Relaxed structures from a DFT study of these cases:
- H2O adsorbed on a full inhibitor layer of acetic acid (bound by AcOH + OH* → C2H3O2* + H2O; 5.7 per nm²) on wurtzite CoO(0001) with 5.7 bridging OH per nm² (a model of cobalt's native oxide)
- the reaction C2H3O2* + H2O → AcOH + OH* at a full inhibitor layer of acetic acid (bound by AcOH + OH* → C2H3O2* + H2O; 5.7 per nm²) on wurtzite CoO(0001) with 5.7 bridging OH per nm² (a model of cobalt's native oxide)

They can include metastable forms and reference structures, such as a clean host or a free molecule. Learned potentials proposed many of the starting structures, and made any amorphous part.

A slab (C16Co48H34O65), relaxed in r2SCAN+rVV10 with the first 40 atoms held:
163
Lattice="12.7368 0 0 -6.3684 11.0304 0 0 0 27.5" pbc="T T F"
H 1.754 0.906 6
H 8.122 0.905 6.001
H 0.161 3.662 6
H 6.529 3.664 6.001
H -1.429 6.42 6.001
H 4.937 6.42 6
H -3.023 9.176 6.001
H 3.343 9.177 6.001
O 1.616 0.841 6.953
O 7.983 0.842 6.953
O 4.662 0.851 7.036
O 11.029 0.853 7.035
O 0.023 3.599 6.952
O 3.07 3.609 7.035
O 6.391 3.6 6.953
O 9.437 3.61 7.036
O -1.568 6.356 6.953
O 1.477 6.366 7.035
O 4.799 6.357 6.953
O 7.845 6.368 7.035
O -3.161 9.113 6.953
O -0.115 9.124 7.035
O 3.206 9.114 6.953
O 6.253 9.125 7.036
Co -0.131 1.685 7.573
Co 6.237 1.686 7.574
Co -1.722 4.443 7.574
Co 4.645 4.444 7.574
Co -3.314 7.199 7.574
Co 3.053 7.201 7.574
Co -4.906 9.958 7.574
Co 1.461 9.959 7.574
Co 3.227 1.888 7.74
Co 9.595 1.89 7.74
Co 1.635 4.645 7.739
Co 8.002 4.647 7.74
Co 0.044 7.403 7.741
Co 6.411 7.405 7.739
Co -1.549 10.16 7.74
Co 4.818 10.162 7.739
O -0.067 1.843 9.537
O 6.339 1.807 9.531
O -1.678 4.609 9.528
O 4.717 4.599 9.54
O 3.127 7.343 9.54
O -3.247 7.352 9.536
O -4.758 10.135 9.519
O 1.601 10.104 9.515
O 3.171 1.833 9.686
O 9.539 1.831 9.692
O 1.553 4.576 9.688
O 7.899 4.582 9.675
O -0.022 7.319 9.674
O 6.305 7.338 9.679
O -1.628 10.083 9.682
O 4.776 10.138 9.681
Co 1.523 0.931 10.206
Co 7.919 0.89 10.223
Co 6.282 3.641 10.207
Co -0.103 3.681 10.201
Co -1.67 6.434 10.22
Co 0.016 9.191 10.235
Co 3.167 9.176 10.213
Co 6.399 9.215 10.237
Co 4.77 0.906 10.312
Co 3.161 3.68 10.332
Co 9.505 3.686 10.319
Co 1.573 6.426 10.344
Co 4.687 6.418 10.26
Co 7.921 6.437 10.302
Co -3.24 9.161 10.274
Co 11.131 0.939 10.384
O 1.506 0.943 12.148
O 6.291 3.541 12.147
O -0.142 3.704 12.145
O 7.962 0.79 12.165
O -1.596 6.45 12.16
O 4.713 6.396 12.223
O -3.188 9.096 12.234
O 0.063 9.207 12.169
O 3.302 9.159 12.15
O 6.467 9.235 12.171
O 4.736 0.868 12.272
O 3.127 3.657 12.3
O 9.422 3.676 12.273
O 1.544 6.411 12.311
O 7.872 6.413 12.253
O 11.074 0.924 12.367
Co 6.393 1.722 12.836
Co 4.773 4.541 12.844
Co -1.699 4.636 12.838
Co 6.29 7.4 12.812
Co -1.567 10.032 12.84
Co 1.699 10.008 12.85
Co 3.12 1.79 12.881
Co 9.435 1.834 12.923
Co -0.037 1.897 12.866
Co 1.481 4.542 12.877
Co 7.793 4.558 12.893
Co -3.213 7.263 12.894
Co -0.039 7.395 12.885
Co 3.16 7.361 12.893
Co 4.866 10.074 12.882
Co -4.698 10.161 12.852
O 5.112 4.713 14.744
O -2.06 4.851 14.744
O 6.229 7.76 14.729
O 3.034 1.375 14.78
O 6.732 1.652 14.752
O 8.972 1.874 14.835
O 0.093 2.276 14.769
O 1.176 4.252 14.77
O 7.362 4.691 14.801
O -3.172 6.812 14.797
O -0.318 7.719 14.798
O 2.933 7.733 14.794
O -1.456 9.666 14.751
O 1.96 9.766 14.772
O 5.26 9.789 14.803
O -4.461 10.454 14.765
C 2.482 0.391 15.347
C 0.561 3.306 15.342
C 6.22 4.792 15.342
C -2.692 5.773 15.336
C -0.923 8.686 15.344
C 5.868 8.804 15.334
C 7.829 1.711 15.369
C 2.483 8.769 15.359
H 11.275 0.171 16.026
H 10.364 1.357 16.162
O 10.879 0.742 16.705
C 2.473 0.374 16.848
C 0.401 3.405 16.83
C 6.187 5.02 16.826
C -2.871 5.603 16.818
C -1.063 8.667 16.841
C 6.172 8.855 16.803
C 7.791 1.57 16.863
H 7.229 8.623 16.936
C 2.591 8.852 16.853
H 9.476 4.604 17.012
H 8.3 0.643 17.131
H 0.109 4.422 17.088
H 6.835 5.861 17.068
H -2.106 8.445 17.072
H 3.32 9.631 17.095
H 1.461 0.619 17.183
H 3.175 1.101 17.247
H 6.764 1.556 17.22
H -0.322 2.675 17.188
H 5.171 5.212 17.16
H -3.542 6.358 17.222
H -0.839 9.654 17.246
H 5.937 9.82 17.244
H -3.66 10.404 17.209
H 8.353 2.379 17.33
H 1.374 3.222 17.291
H 6.581 4.139 17.336
H -1.899 5.678 17.307
H -0.427 7.908 17.289
H 2.897 7.898 17.274
H 5.595 8.076 17.304
H 1.638 9.165 17.276

A slab (C16Co48H34O65), relaxed in r2SCAN+rVV10 with the first 40 atoms held:
163
Lattice="12.7368 0 0 -6.3684 11.0304 0 0 0 27.5" pbc="T T F"
H 1.754 0.906 6
H 8.122 0.905 6.001
H 0.161 3.662 6
H 6.529 3.664 6.001
H -1.429 6.42 6.001
H 4.937 6.42 6
H -3.023 9.176 6.001
H 3.343 9.177 6.001
O 1.616 0.841 6.953
O 7.983 0.842 6.953
O 4.662 0.851 7.036
O 11.029 0.853 7.035
O 0.023 3.599 6.952
O 3.07 3.609 7.035
O 6.391 3.6 6.953
O 9.437 3.61 7.036
O -1.568 6.356 6.953
O 1.477 6.366 7.035
O 4.799 6.357 6.953
O 7.845 6.368 7.035
O -3.161 9.113 6.953
O -0.115 9.124 7.035
O 3.206 9.114 6.953
O 6.253 9.125 7.036
Co -0.131 1.685 7.573
Co 6.237 1.686 7.574
Co -1.722 4.443 7.574
Co 4.645 4.444 7.574
Co -3.314 7.199 7.574
Co 3.053 7.201 7.574
Co -4.906 9.958 7.574
Co 1.461 9.959 7.574
Co 3.227 1.888 7.74
Co 9.595 1.89 7.74
Co 1.635 4.645 7.739
Co 8.002 4.647 7.74
Co 0.044 7.403 7.741
Co 6.411 7.405 7.739
Co -1.549 10.16 7.74
Co 4.818 10.162 7.739
O -0.06 1.843 9.535
O 6.34 1.809 9.532
O -1.669 4.606 9.527
O 4.721 4.594 9.543
O 3.131 7.335 9.54
O -3.248 7.352 9.537
O -4.759 10.135 9.52
O 1.595 10.099 9.513
O 3.176 1.836 9.69
O 9.536 1.824 9.689
O 1.558 4.567 9.689
O 7.896 4.582 9.678
O -0.023 7.318 9.673
O 6.305 7.341 9.679
O -1.629 10.084 9.683
O 4.779 10.13 9.678
Co 1.527 0.93 10.207
Co 7.916 0.884 10.222
Co 6.283 3.636 10.22
Co -0.098 3.676 10.207
Co -1.669 6.432 10.217
Co 0.013 9.189 10.238
Co 3.166 9.174 10.201
Co 6.401 9.214 10.249
Co 4.775 0.907 10.317
Co 3.167 3.681 10.344
Co 9.509 3.683 10.304
Co 1.573 6.419 10.335
Co 4.694 6.413 10.259
Co 7.92 6.439 10.303
Co -3.241 9.162 10.276
Co 11.135 0.935 10.369
O 1.515 0.949 12.149
O 3.29 9.163 12.136
O 7.957 0.781 12.162
O 6.287 3.534 12.164
O -0.138 3.692 12.152
O -1.604 6.448 12.156
O 4.729 6.396 12.225
O -3.195 9.101 12.237
O 0.059 9.199 12.171
O 6.466 9.239 12.183
O 4.75 0.869 12.278
O 11.089 0.92 12.344
O 3.141 3.677 12.319
O 9.433 3.672 12.256
O 1.529 6.398 12.301
O 7.866 6.417 12.255
Co -1.697 4.633 12.832
Co 3.155 7.356 12.839
Co 6.294 7.407 12.844
Co -1.568 10.03 12.837
Co 6.406 1.717 12.87
Co 3.133 1.798 12.865
Co 9.447 1.822 12.897
Co -0.036 1.883 12.874
Co 1.477 4.536 12.881
Co 4.791 4.557 12.875
Co 7.807 4.556 12.865
Co -3.218 7.266 12.891
Co -0.047 7.387 12.888
Co 1.693 10.004 12.861
Co 4.852 10.075 12.883
Co -4.702 10.169 12.864
O -2.044 4.857 14.738
O 2.9 7.678 14.734
O -1.453 9.661 14.748
O 3.044 1.416 14.768
O 6.784 1.637 14.779
O 9.032 1.813 14.796
O 0.072 2.27 14.783
O 1.121 4.265 14.789
O 7.424 4.635 14.786
O 5.177 4.718 14.791
O -3.175 6.806 14.791
O -0.33 7.706 14.801
O 6.238 7.787 14.754
O 1.932 9.711 14.782
O 5.183 9.78 14.79
O -4.441 10.487 14.773
C 2.512 0.425 15.344
C -2.686 5.772 15.33
C -0.924 8.682 15.345
C 2.452 8.694 15.335
C 5.831 8.838 15.332
C 7.91 1.667 15.357
C 0.51 3.305 15.357
C 6.308 4.709 15.37
H 3.774 5.164 16.092
H 2.277 5.188 16.174
O 3.059 5.24 16.742
C 2.551 0.405 16.845
C 7.916 1.486 16.848
C 0.327 3.413 16.842
C -2.858 5.611 16.813
C -1.052 8.679 16.843
C 2.566 8.705 16.832
C 6.136 8.947 16.799
C 6.31 4.832 16.865
H 8.119 0.43 17.04
H 9.691 4.563 17.043
H 7.19 8.716 16.953
H -0.041 4.409 17.086
H 6.298 5.899 17.101
H -2.095 8.468 17.086
H 3.369 9.397 17.097
H 1.548 0.625 17.216
H 3.247 1.15 17.222
H -0.361 2.653 17.202
H 9.071 6.24 17.179
H 2.797 7.706 17.199
H -0.815 9.668 17.234
H 5.905 9.941 17.172
H -3.547 10.44 17.194
H 6.949 1.741 17.276
H 8.717 2.067 17.3
H 1.303 3.307 17.32
H 5.418 4.382 17.297
H 7.213 4.398 17.284
H -1.928 5.9 17.308
H -0.417 7.92 17.294
H 5.544 8.206 17.341
H 1.649 9.086 17.278

A slab (C16Co48H32O64), relaxed in r2SCAN+rVV10 with the first 40 atoms held:
160
Lattice="12.7368 0 0 -6.3684 11.0304 0 0 0 27.5" pbc="T T F"
H 1.754 0.906 6
H 8.122 0.905 6.001
H 0.161 3.662 6
H 6.529 3.664 6.001
H -1.429 6.42 6.001
H 4.937 6.42 6
H -3.023 9.176 6.001
H 3.343 9.177 6.001
O 1.616 0.841 6.953
O 7.983 0.842 6.953
O 4.662 0.851 7.036
O 11.029 0.853 7.035
O 0.023 3.599 6.952
O 3.07 3.609 7.035
O 6.391 3.6 6.953
O 9.437 3.61 7.036
O -1.568 6.356 6.953
O 1.477 6.366 7.035
O 4.799 6.357 6.953
O 7.845 6.368 7.035
O -3.161 9.113 6.953
O -0.115 9.124 7.035
O 3.206 9.114 6.953
O 6.253 9.125 7.036
Co -0.131 1.685 7.573
Co 6.237 1.686 7.574
Co -1.722 4.443 7.574
Co 4.645 4.444 7.574
Co -3.314 7.199 7.574
Co 3.053 7.201 7.574
Co -4.906 9.958 7.574
Co 1.461 9.959 7.574
Co 3.227 1.888 7.74
Co 9.595 1.89 7.74
Co 1.635 4.645 7.739
Co 8.002 4.647 7.74
Co 0.044 7.403 7.741
Co 6.411 7.405 7.739
Co -1.549 10.16 7.74
Co 4.818 10.162 7.739
O -0.061 1.847 9.535
O 6.337 1.808 9.531
O -1.673 4.609 9.528
O 4.72 4.597 9.541
O 3.128 7.34 9.539
O -3.251 7.353 9.537
O -4.762 10.137 9.521
O 1.596 10.103 9.513
O 3.173 1.83 9.688
O 9.537 1.831 9.691
O 1.551 4.574 9.688
O 7.896 4.585 9.676
O -0.025 7.321 9.674
O 6.305 7.341 9.679
O -1.631 10.086 9.683
O 4.774 10.134 9.679
Co 1.523 0.932 10.212
Co 7.916 0.89 10.221
Co 6.283 3.638 10.214
Co -0.103 3.68 10.211
Co -1.673 6.435 10.217
Co 0.012 9.193 10.235
Co 3.163 9.175 10.207
Co 6.396 9.215 10.244
Co 4.773 0.907 10.32
Co 3.161 3.68 10.327
Co 9.505 3.689 10.312
Co 1.571 6.425 10.337
Co 4.69 6.417 10.258
Co 7.918 6.439 10.308
Co -3.244 9.164 10.275
Co 11.135 0.939 10.371
O 3.291 9.156 12.144
O 7.959 0.786 12.16
O 1.507 0.949 12.155
O 6.295 3.531 12.156
O -0.143 3.697 12.156
O 4.721 6.397 12.222
O -1.604 6.451 12.158
O -3.194 9.102 12.237
O 0.055 9.206 12.17
O 6.458 9.238 12.178
O 4.749 0.872 12.283
O 11.093 0.927 12.348
O 3.129 3.661 12.296
O 9.423 3.683 12.265
O 1.536 6.409 12.302
O 7.863 6.416 12.26
Co 4.777 4.541 12.838
Co -1.7 4.637 12.838
Co 6.287 7.406 12.835
Co -1.571 10.034 12.842
Co 1.695 10.008 12.848
Co 6.406 1.72 12.871
Co 3.127 1.794 12.872
Co 9.45 1.831 12.889
Co -0.033 1.893 12.894
Co 1.482 4.543 12.872
Co 7.795 4.558 12.894
Co -3.22 7.267 12.891
Co -0.045 7.393 12.881
Co 3.16 7.355 12.873
Co 4.85 10.081 12.881
Co -4.707 10.165 12.855
O 5.109 4.701 14.742
O -2.054 4.865 14.744
O 6.223 7.79 14.747
O 3.048 1.385 14.775
O 6.789 1.63 14.784
O 9.036 1.822 14.789
O 0.087 2.295 14.801
O 1.169 4.275 14.772
O 7.36 4.69 14.804
O -3.178 6.818 14.796
O -0.332 7.709 14.796
O 2.894 7.69 14.775
O -1.463 9.66 14.755
O 1.922 9.725 14.774
O 5.174 9.787 14.794
O -4.455 10.467 14.769
C 2.508 0.396 15.343
C 0.541 3.344 15.349
C 6.216 4.779 15.343
C -2.693 5.782 15.334
C -0.933 8.678 15.344
C 2.425 8.712 15.346
C 5.82 8.839 15.327
C 7.918 1.659 15.354
C 2.551 0.359 16.845
C 7.947 1.496 16.848
C 0.346 3.478 16.833
C 6.173 4.986 16.83
C -2.882 5.606 16.815
C -1.071 8.653 16.842
C 2.495 8.744 16.847
C 6.137 8.94 16.794
H 7.209 8.791 16.92
H 9.413 4.625 16.99
H 8.622 0.677 17.095
H -0.556 2.955 17.144
H 0.309 4.53 17.108
H 5.163 5.231 17.149
H 6.867 5.779 17.103
H -2.108 8.404 17.072
H 3.398 9.292 17.125
H 1.544 0.553 17.222
H 3.238 1.108 17.229
H 6.952 1.303 17.241
H -3.519 6.384 17.226
H 2.56 7.733 17.245
H -0.869 9.644 17.249
H 5.842 9.908 17.193
H -3.526 10.395 17.179
H 8.36 2.401 17.297
H 1.207 3.029 17.334
H 6.497 4.069 17.326
H -1.908 5.623 17.307
H -0.418 7.908 17.288
H 5.623 8.139 17.328
H 1.642 9.275 17.262

A slab (C14Co48H30O63), relaxed in r2SCAN+rVV10 with the first 40 atoms held:
155
Lattice="12.7368 0 0 -6.3684 11.0304 0 0 0 27.5" pbc="T T F"
H 1.754 0.906 6
H 8.122 0.905 6.001
H 0.161 3.662 6
H 6.529 3.664 6.001
H -1.429 6.42 6.001
H 4.937 6.42 6
H -3.023 9.176 6.001
H 3.343 9.177 6.001
O 1.616 0.841 6.953
O 7.983 0.842 6.953
O 4.662 0.851 7.036
O 11.029 0.853 7.035
O 0.023 3.599 6.952
O 3.07 3.609 7.035
O 6.391 3.6 6.953
O 9.437 3.61 7.036
O -1.568 6.356 6.953
O 1.477 6.366 7.035
O 4.799 6.357 6.953
O 7.845 6.368 7.035
O -3.161 9.113 6.953
O -0.115 9.124 7.035
O 3.206 9.114 6.953
O 6.253 9.125 7.036
Co -0.131 1.685 7.573
Co 6.237 1.686 7.574
Co -1.722 4.443 7.574
Co 4.645 4.444 7.574
Co -3.314 7.199 7.574
Co 3.053 7.201 7.574
Co -4.906 9.958 7.574
Co 1.461 9.959 7.574
Co 3.227 1.888 7.74
Co 9.595 1.89 7.74
Co 1.635 4.645 7.739
Co 8.002 4.647 7.74
Co 0.044 7.403 7.741
Co 6.411 7.405 7.739
Co -1.549 10.16 7.74
Co 4.818 10.162 7.739
O 6.314 1.814 9.517
O -0.034 1.865 9.523
O -1.685 4.606 9.535
O 4.701 4.611 9.533
O -3.249 7.347 9.54
O 3.122 7.356 9.546
O -4.75 10.131 9.524
O 1.593 10.091 9.515
O 3.164 1.847 9.688
O 9.55 1.82 9.681
O 1.549 4.603 9.691
O 7.927 4.564 9.68
O 6.321 7.334 9.675
O -0.04 7.355 9.68
O -1.616 10.075 9.697
O 4.76 10.107 9.676
Co 1.526 0.925 10.215
Co 7.919 0.882 10.168
Co -0.1 3.695 10.206
Co 6.276 3.665 10.156
Co -1.666 6.435 10.233
Co 4.689 6.434 10.247
Co 6.396 9.211 10.236
Co 4.748 0.9 10.288
Co 11.164 0.927 10.322
Co 3.148 3.698 10.333
Co 9.523 3.659 10.347
Co 7.925 6.422 10.306
Co 1.555 6.459 10.347
Co -3.234 9.152 10.285
Co 0.031 9.208 10.327
Co 3.146 9.181 10.277
O 7.879 0.891 12.102
O 6.264 3.566 12.106
O -0.129 3.722 12.15
O 1.507 0.933 12.157
O -1.583 6.447 12.172
O 4.758 6.394 12.202
O 3.256 9.178 12.204
O 6.48 9.223 12.169
O 4.62 0.838 12.277
O 11.186 0.921 12.274
O 9.447 3.584 12.315
O 3.114 3.692 12.306
O 7.861 6.347 12.255
O 1.511 6.457 12.316
O -3.178 9.058 12.256
O 0.14 9.275 12.257
Co 6.261 1.703 12.489
Co -1.7 4.63 12.842
Co 6.32 7.395 12.832
Co -1.552 9.993 12.848
Co 9.504 1.724 12.907
Co 3.054 1.84 12.909
Co -0.009 1.922 12.884
Co 7.814 4.496 12.892
Co 1.472 4.595 12.875
Co 4.768 4.568 12.851
Co -3.223 7.213 12.9
Co 3.176 7.349 12.852
Co -4.688 10.143 12.851
Co 4.86 10.076 12.859
Co -0.038 7.451 12.957
Co 1.749 10.205 13.103
O 9.125 0.452 14.301
O 6.279 7.814 14.736
O 1.669 8.829 14.65
O 2.975 1.419 14.809
O 0.044 2.334 14.798
O 1.138 4.307 14.771
O 7.376 4.29 14.792
O 5.131 4.478 14.757
O -2.096 4.777 14.753
O -3.386 6.622 14.764
O 3.232 7.248 14.809
O -0.748 7.619 14.788
O -1.482 9.747 14.79
O 5.105 9.739 14.792
O -4.494 10.48 14.77
H 9.804 0.134 14.907
C 0.499 3.383 15.347
C 6.237 4.343 15.347
C -2.834 5.632 15.322
C 2.421 8.073 15.323
C 5.768 8.8 15.332
C 2.42 0.426 15.361
C -1.187 8.655 15.358
C 0.299 3.533 16.828
C 6.205 4.262 16.848
C -3.066 5.436 16.794
C 2.368 8.164 16.822
C -1.446 8.583 16.838
C 5.958 8.84 16.822
C 2.371 0.414 16.863
H 9.354 4.408 16.966
H -2.517 8.407 16.972
H 7.02 8.718 17.038
H 0.127 4.582 17.065
H 2.942 9.042 17.129
H 1.348 0.649 17.167
H -0.527 2.915 17.174
H 6.917 3.518 17.201
H 5.2 4.038 17.195
H 6.512 5.233 17.244
H 8.921 6.131 17.165
H 1.342 8.314 17.151
H 5.59 9.771 17.247
H -3.762 10.45 17.236
H 3.052 1.151 17.281
H 1.217 3.224 17.332
H -2.126 5.588 17.327
H 2.798 7.276 17.281
H -0.902 7.76 17.294
H 5.429 7.994 17.264
H -1.195 9.53 17.313

A slab (C14Co48H30O63), relaxed in r2SCAN+rVV10 with the first 40 atoms held:
155
Lattice="12.7368 0 0 -6.3684 11.0304 0 0 0 27.5" pbc="T T F"
H 1.754 0.906 6
H 8.122 0.905 6.001
H 0.161 3.662 6
H 6.529 3.664 6.001
H -1.429 6.42 6.001
H 4.937 6.42 6
H -3.023 9.176 6.001
H 3.343 9.178 6.001
O 1.616 0.842 6.953
O 7.983 0.842 6.953
O 4.662 0.851 7.036
O 11.029 0.853 7.035
O 0.023 3.598 6.952
O 3.07 3.609 7.035
O 6.391 3.6 6.953
O 9.437 3.61 7.036
O -1.568 6.356 6.953
O 1.477 6.366 7.036
O 4.799 6.357 6.953
O 7.845 6.368 7.035
O -3.161 9.113 6.953
O -0.115 9.124 7.035
O 3.206 9.114 6.953
O 6.253 9.126 7.036
Co -0.131 1.685 7.573
Co 6.238 1.686 7.574
Co -1.722 4.443 7.574
Co 4.645 4.444 7.574
Co -3.314 7.199 7.574
Co 3.053 7.201 7.574
Co -4.906 9.958 7.574
Co 1.46 9.959 7.574
Co 3.228 1.888 7.74
Co 9.595 1.89 7.74
Co 1.635 4.645 7.739
Co 8.002 4.647 7.74
Co 0.044 7.403 7.741
Co 6.411 7.405 7.739
Co -1.55 10.16 7.74
Co 4.818 10.162 7.739
O 6.314 1.814 9.518
O -0.034 1.865 9.523
O -1.685 4.605 9.535
O 4.699 4.612 9.533
O -3.249 7.346 9.54
O 3.121 7.356 9.545
O -4.75 10.13 9.524
O 1.592 10.09 9.515
O 3.163 1.847 9.688
O 9.549 1.819 9.681
O 1.549 4.603 9.691
O 7.928 4.565 9.68
O 6.319 7.334 9.675
O -0.04 7.353 9.68
O -1.617 10.074 9.696
O 4.76 10.107 9.676
Co 1.526 0.924 10.216
Co 7.92 0.88 10.168
Co -0.1 3.694 10.205
Co 6.275 3.667 10.152
Co -1.667 6.435 10.233
Co 4.687 6.435 10.248
Co 6.395 9.211 10.236
Co 4.748 0.899 10.287
Co 11.163 0.927 10.321
Co 3.147 3.698 10.334
Co 9.523 3.659 10.347
Co 7.924 6.423 10.306
Co 1.556 6.459 10.348
Co -3.235 9.151 10.287
Co 0.029 9.207 10.325
Co 3.146 9.181 10.278
O 7.876 0.892 12.101
O 6.263 3.578 12.103
O -0.127 3.719 12.149
O 1.511 0.933 12.157
O -1.581 6.446 12.172
O 4.756 6.4 12.203
O 3.256 9.181 12.205
O 6.481 9.225 12.169
O 4.627 0.839 12.275
O 11.185 0.923 12.273
O 9.449 3.586 12.315
O 3.115 3.692 12.307
O 7.862 6.35 12.255
O 1.512 6.456 12.317
O -3.177 9.057 12.258
O 0.139 9.277 12.255
Co 6.263 1.717 12.49
Co -1.697 4.628 12.84
Co 6.32 7.397 12.833
Co -1.552 9.995 12.847
Co 9.502 1.724 12.904
Co 3.059 1.84 12.908
Co -0.007 1.92 12.884
Co 7.816 4.499 12.892
Co 1.473 4.595 12.876
Co 4.766 4.574 12.852
Co -3.221 7.211 12.903
Co 3.174 7.352 12.856
Co -4.686 10.143 12.851
Co 4.861 10.078 12.859
Co -0.038 7.452 12.957
Co 1.745 10.206 13.102
O 9.124 0.453 14.299
O 1.663 8.824 14.644
O 6.283 7.819 14.737
O 2.982 1.419 14.807
O 0.048 2.329 14.799
O 1.141 4.303 14.772
O 7.378 4.277 14.791
O 5.135 4.489 14.757
O -2.088 4.773 14.753
O -3.387 6.611 14.764
O 3.236 7.256 14.814
O -0.757 7.623 14.784
O 5.109 9.743 14.792
O -1.48 9.754 14.79
O -4.49 10.482 14.77
H 9.808 0.137 14.9
C 0.502 3.378 15.347
C 6.239 4.342 15.347
C -2.833 5.623 15.321
C 2.422 8.081 15.323
C 5.775 8.808 15.331
C 2.427 0.427 15.36
C -1.19 8.66 15.356
C 0.3 3.53 16.828
C 6.205 4.261 16.847
C -3.068 5.424 16.792
C 2.375 8.189 16.821
C -1.449 8.585 16.836
C 5.975 8.855 16.82
C 2.38 0.415 16.862
H 9.381 4.388 16.967
H -2.516 8.392 16.97
H 7.035 8.722 17.032
H 0.116 4.576 17.063
H 2.974 9.055 17.116
H 1.359 0.655 17.168
H -0.518 2.903 17.176
H 6.945 3.55 17.208
H 5.208 3.998 17.19
H 6.465 5.247 17.241
H 8.899 6.099 17.158
H 1.355 8.368 17.153
H 5.62 9.793 17.24
H -3.757 10.45 17.236
H 3.065 1.15 17.278
H 1.223 3.233 17.333
H -2.135 5.605 17.33
H 2.787 7.297 17.288
H -0.891 7.771 17.292
H 5.437 8.019 17.27
H -1.212 9.536 17.311
